Relaxed surfaces of IrAl3 (P63/mmc)

Miller indices refer to the conventional cell with roughly a = 4.3 Å, c = 7.7 Å. A slab's termination, or an adsorbate's site, needn't be the most stable one. Unless it was free, the lattice is the bulk crystal's, which may come from another functional.

A (10-10) slab (12 Al and 4 Ir atoms), relaxed in r2SCAN:
16
Lattice="4.2707 0 0 0 7.7441 0 0 0 21.7171" pbc="T T F"
Al 0 1.936 7.246
Ir 2.135 1.936 8.426
Al 2.135 4.496 8.475
Al 2.135 7.12 8.475
Al 0 0.606 9.632
Al 0 3.266 9.632
Ir 0 5.808 9.642
Al 2.135 1.936 10.843
Al 2.135 5.808 10.874
Ir 0 1.936 12.075
Al 0 4.478 12.085
Al 0 7.139 12.085
Al 2.135 0.624 13.242
Al 2.135 3.248 13.242
Ir 2.135 5.808 13.291
Al 0 5.808 14.471

A (10-10) slab with H added as an adsorbate (24 Al, 1 H and 8 Ir atoms), relaxed in r2SCAN with the first 18 atoms held:
33
Lattice="-8.5414 0 0 -4.2707 -7.7441 0 0 0 21.7171" pbc="T T F"
Al -8.541 -5.808 5.996
Al -4.271 -5.808 5.996
Ir -10.677 -5.808 7.176
Ir -6.406 -5.808 7.176
Al -6.406 -3.248 7.225
Al -2.135 -3.248 7.225
Al -6.406 -0.624 7.225
Al -2.135 -0.624 7.225
Al -8.541 -7.139 8.382
Al -4.271 -7.139 8.382
Al -8.541 -4.478 8.382
Al -4.271 -4.478 8.382
Ir -8.541 -1.936 8.392
Ir -4.271 -1.936 8.392
Al -10.677 -5.808 9.593
Al -6.406 -5.808 9.593
Al -6.406 -1.936 9.624
Al -2.135 -1.936 9.624
Ir -8.541 -5.806 10.841
Ir -4.271 -5.811 10.841
Al -8.542 -3.255 10.848
Al -8.541 -0.617 10.849
Al -4.271 -3.252 10.928
Al -4.271 -0.62 10.923
Al -10.692 -7.143 11.993
Al -6.391 -7.143 11.993
Al -10.661 -4.473 11.993
Al -6.422 -4.474 11.993
Ir -6.399 -1.936 12.006
Ir -2.143 -1.936 12.006
Al -8.542 -1.939 13.239
Al -4.271 -1.93 13.418
H -4.27 -1.915 15.007

A (10-10) slab with H added as an adsorbate (24 Al, 1 H and 8 Ir atoms), relaxed in r2SCAN with the first 18 atoms held:
33
Lattice="-8.5414 0 0 -4.2707 -7.7441 0 0 0 21.7171" pbc="T T F"
Al -8.541 -5.808 5.996
Al -4.271 -5.808 5.996
Ir -10.677 -5.808 7.176
Ir -6.406 -5.808 7.176
Al -6.406 -3.248 7.225
Al -2.135 -3.248 7.225
Al -6.406 -0.624 7.225
Al -2.135 -0.624 7.225
Al -8.541 -7.139 8.382
Al -4.271 -7.139 8.382
Al -8.541 -4.478 8.382
Al -4.271 -4.478 8.382
Ir -8.541 -1.936 8.392
Ir -4.271 -1.936 8.392
Al -10.677 -5.808 9.593
Al -6.406 -5.808 9.593
Al -6.406 -1.936 9.624
Al -2.135 -1.936 9.624
Ir -8.528 -5.808 10.776
Ir -4.284 -5.808 10.776
Al -8.559 -3.276 10.856
Al -4.254 -3.276 10.856
Al -8.524 -0.596 10.856
Al -4.288 -0.596 10.856
Al -6.406 -7.12 11.983
Al -6.406 -4.496 11.983
Ir -2.135 -1.959 12.048
Ir -6.406 -1.913 12.048
Al -10.677 -7.088 12.073
Al -10.677 -4.528 12.073
Al -8.541 -1.936 13.223
Al -4.271 -1.936 13.223
H -10.677 -5.808 13.308

A (10-10) slab with S added as an adsorbate (24 Al, 8 Ir and 1 S atoms), relaxed in r2SCAN with the first 18 atoms held:
33
Lattice="-8.5414 0 0 -4.2707 -7.7441 0 0 0 21.7171" pbc="T T F"
Al -8.541 -5.808 5.996
Al -4.271 -5.808 5.996
Ir -10.677 -5.808 7.176
Ir -6.406 -5.808 7.176
Al -6.406 -3.248 7.225
Al -2.135 -3.248 7.225
Al -6.406 -0.624 7.225
Al -2.135 -0.624 7.225
Al -8.541 -7.139 8.382
Al -4.271 -7.139 8.382
Al -8.541 -4.478 8.382
Al -4.271 -4.478 8.382
Ir -8.541 -1.936 8.392
Ir -4.271 -1.936 8.392
Al -10.677 -5.808 9.593
Al -6.406 -5.808 9.593
Al -6.406 -1.936 9.624
Al -2.135 -1.936 9.624
Al -4.292 -3.27 10.842
Al -8.572 -3.237 10.792
Al -8.562 -0.602 10.842
Al -4.301 -0.635 10.792
Ir -8.532 -5.808 10.858
Ir -4.218 -5.808 10.852
Al -10.628 -7.126 11.98
Al -10.628 -4.49 11.98
Ir -2.187 -1.957 12.028
Ir -6.458 -1.915 12.028
Al -6.562 -7.195 12.083
Al -6.562 -4.421 12.083
Al -8.591 -1.948 13.211
Al -4.32 -1.924 13.211
S -5.247 -5.808 13.274

A (10-10) slab with S added as an adsorbate (24 Al, 8 Ir and 1 S atoms), relaxed in r2SCAN with the first 18 atoms held:
33
Lattice="-8.5414 0 0 -4.2707 -7.7441 0 0 0 21.7171" pbc="T T F"
Al -8.541 -5.808 5.996
Al -4.271 -5.808 5.996
Ir -10.677 -5.808 7.176
Ir -6.406 -5.808 7.176
Al -6.406 -3.248 7.225
Al -2.135 -3.248 7.225
Al -6.406 -0.624 7.225
Al -2.135 -0.624 7.225
Al -8.541 -7.139 8.382
Al -4.271 -7.139 8.382
Al -8.541 -4.478 8.382
Al -4.271 -4.478 8.382
Ir -8.541 -1.936 8.392
Ir -4.271 -1.936 8.392
Al -10.677 -5.808 9.593
Al -6.406 -5.808 9.593
Al -6.406 -1.936 9.624
Al -2.135 -1.936 9.624
Ir -8.515 -5.808 10.759
Ir -4.297 -5.808 10.759
Al -8.553 -3.277 10.854
Al -4.259 -3.277 10.854
Al -8.53 -0.595 10.854
Al -4.282 -0.595 10.854
Al -6.406 -7.109 12.009
Al -6.406 -4.507 12.009
Ir -6.406 -1.95 12.027
Ir -2.135 -1.922 12.027
Al -10.677 -7.17 12.193
Al -10.677 -4.446 12.193
Al -8.541 -1.936 13.231
Al -4.271 -1.936 13.231
S -10.677 -5.808 13.943

A (10-10) slab (24 Al and 8 Ir atoms), relaxed in HSE06+D4 with the first 18 atoms held:
32
Lattice="-8.5414 0 0 -4.2707 -7.7441 0 0 0 21.7171" pbc="T T F"
Al -8.541 -5.808 5.996
Al -4.271 -5.808 5.996
Ir -10.677 -5.808 7.176
Ir -6.406 -5.808 7.176
Al -6.406 -3.248 7.225
Al -2.135 -3.248 7.225
Al -6.406 -0.624 7.225
Al -2.135 -0.624 7.225
Al -8.541 -7.139 8.382
Al -4.271 -7.139 8.382
Al -8.541 -4.478 8.382
Al -4.271 -4.478 8.382
Ir -8.541 -1.936 8.392
Ir -4.271 -1.936 8.392
Al -10.677 -5.808 9.593
Al -6.406 -5.808 9.593
Al -6.406 -1.936 9.624
Al -2.135 -1.936 9.624
Ir -8.541 -5.808 10.813
Ir -4.271 -5.808 10.813
Al -8.541 -3.267 10.797
Al -4.271 -3.267 10.797
Al -8.541 -0.605 10.797
Al -4.271 -0.605 10.797
Al -10.677 -7.128 11.949
Al -6.406 -7.128 11.949
Al -10.677 -4.488 11.949
Al -6.406 -4.488 11.949
Ir -6.406 -1.936 12.012
Ir -2.135 -1.936 12.012
Al -8.541 -1.936 13.16
Al -4.271 -1.936 13.16

A (10-10) slab with S added as an adsorbate (24 Al, 8 Ir and 1 S atoms), relaxed in HSE06+D4 with the first 18 atoms held:
33
Lattice="-8.5414 0 0 -4.2707 -7.7441 0 0 0 21.7171" pbc="T T F"
Al -8.541 -5.808 5.996
Al -4.271 -5.808 5.996
Ir -10.677 -5.808 7.176
Ir -6.406 -5.808 7.176
Al -6.406 -3.248 7.225
Al -2.135 -3.248 7.225
Al -6.406 -0.624 7.225
Al -2.135 -0.624 7.225
Al -8.541 -7.139 8.382
Al -4.271 -7.139 8.382
Al -8.541 -4.478 8.382
Al -4.271 -4.478 8.382
Ir -8.541 -1.936 8.392
Ir -4.271 -1.936 8.392
Al -10.677 -5.808 9.593
Al -6.406 -5.808 9.593
Al -6.406 -1.936 9.624
Al -2.135 -1.936 9.624
Ir -8.536 -5.808 10.847
Ir -4.213 -5.808 10.834
Al -4.297 -3.277 10.801
Al -8.571 -3.236 10.752
Al -8.568 -0.595 10.801
Al -4.3 -0.636 10.752
Al -10.63 -7.138 11.94
Al -10.63 -4.478 11.94
Ir -2.197 -1.955 12.002
Ir -6.467 -1.917 12.002
Al -6.576 -7.2 12.057
Al -6.576 -4.416 12.057
S -5.218 -5.808 13.19
Al -8.601 -1.941 13.161
Al -4.33 -1.931 13.161
